Relaxed structures: Pnnm PtGe2(101) on Fm-3m TaN(100)

1 cell of PtGe2(101) on 4 of TaN(100), with [10-1] along [011]; the film is strained by −0.1% and −4.0% in the plane and +1.8% along its normal. The learned potential PET-MAD placed the film on the substrate, for up to three pairs of terminations. DFT then relaxed up to 6 Å on each side of the interface, with the rest of the substrate held and the rest of the film rigid, and the same atoms of each slab alone.

The interface (20 Ge, 24 N, 10 Pt and 24 Ta atoms), relaxed in r2SCAN+rVV10:
78
Lattice="6.2063 0 0 0 6.2063 0 0 0 38.4" pbc="T T F"
N 2.826 3.003 6.662
N 5.929 3.003 6.662
N 2.826 6.106 6.662
N 5.929 6.106 6.662
Ta 1.272 1.448 7.024
Ta 4.376 1.448 7.024
Ta 1.272 4.551 7.024
Ta 4.376 4.551 7.024
Ta 2.865 3.025 8.949
Ta 5.969 3.025 8.949
Ta 2.865 6.128 8.949
Ta 5.969 6.128 8.949
N 1.314 1.476 9.2
N 4.418 1.476 9.2
N 1.314 4.58 9.2
N 4.418 4.58 9.2
N 2.802 3.011 11.204
N 5.905 3.011 11.204
N 2.802 6.114 11.204
N 5.905 6.114 11.204
Ta 1.259 1.462 11.415
Ta 4.362 1.462 11.415
Ta 1.259 4.565 11.415
Ta 4.362 4.565 11.415
Ta 2.855 2.794 13.406
Ta 5.987 5.931 13.408
Ta 2.837 0.04 13.517
Ta 5.947 3.115 13.495
N 1.487 4.492 13.531
N 4.225 4.542 13.517
N 1.141 1.435 13.634
N 4.579 1.397 13.559
N 2.8 3.074 15.637
N 5.88 6.154 15.626
Ta 4.323 1.48 15.724
N 5.976 2.931 15.73
Ta 4.492 4.497 15.657
Ta 1.194 4.579 15.663
N 2.897 6.003 15.74
Ta 1.324 1.383 15.851
N 4.432 4.557 17.716
Ta 2.787 2.857 17.823
N 1.243 4.463 17.772
Ta 6.051 6.178 17.83
N 4.458 1.494 17.913
N 1.126 1.634 18.066
Ta 2.681 6.197 18.084
Ta 5.826 3.106 18.495
Ge 3.405 3.712 20.347
Ge 0.309 5.35 20.388
Pt 2.671 6.042 20.769
Pt 5.772 2.984 20.965
Ge 4.877 0.696 21.292
Ge 1.819 2.11 21.287
Ge 1.515 5.277 22.965
Ge 4.608 3.768 23.069
Pt 3.805 6.066 23.547
Pt 0.73 2.976 23.579
Ge 6.125 0.663 23.993
Ge 3.025 2.155 24.008
Ge 5.949 3.795 25.712
Ge 2.818 5.273 25.692
Pt 2.042 2.981 26.193
Pt 5.146 6.086 26.193
Ge 1.265 0.688 26.689
Ge 4.343 2.169 26.669
Ge 1.158 3.809 28.408
Ge 4.258 5.258 28.398
Pt 3.431 2.98 28.87
Pt 0.326 6.09 28.87
Ge 2.662 0.665 29.348
Ge 5.764 2.195 29.343
Ge 3.605 3.838 31.3
Ge 0.505 5.22 31.3
Pt 5.864 2.963 31.669
Pt 2.761 6.097 31.672
Ge 5.029 0.693 31.822
Ge 1.921 2.16 31.834

The strained slab of Pnnm PtGe2(101) alone (20 Ge and 10 Pt atoms), relaxed in r2SCAN+rVV10:
30
Lattice="6.2063 0 0 0 6.2063 0 0 0 25.6" pbc="T T F"
Ge 2.424 3.809 7.202
Ge 5.528 5.3 7.199
Pt 4.707 3.015 7.325
Pt 1.603 6.095 7.324
Ge 3.855 0.767 7.703
Ge 0.751 2.136 7.704
Ge 4.839 3.807 9.659
Ge 1.73 5.303 9.655
Pt 0.953 2.989 10.128
Pt 4.055 6.12 10.127
Ge 0.141 0.707 10.601
Ge 3.245 2.197 10.592
Ge 0.012 3.819 12.318
Ge 3.087 5.296 12.298
Pt 2.311 3.004 12.799
Pt 5.415 6.109 12.799
Ge 1.534 0.712 13.296
Ge 4.612 2.193 13.275
Ge 1.427 3.832 15.014
Ge 4.527 5.281 15.004
Pt 3.7 3.004 15.477
Pt 0.595 6.113 15.476
Ge 6.033 2.219 15.949
Ge 2.931 0.689 15.954
Ge 3.874 3.862 17.907
Ge 0.774 5.244 17.906
Pt 6.133 2.987 18.275
Pt 3.03 6.12 18.279
Ge 5.298 0.717 18.428
Ge 2.19 2.184 18.44
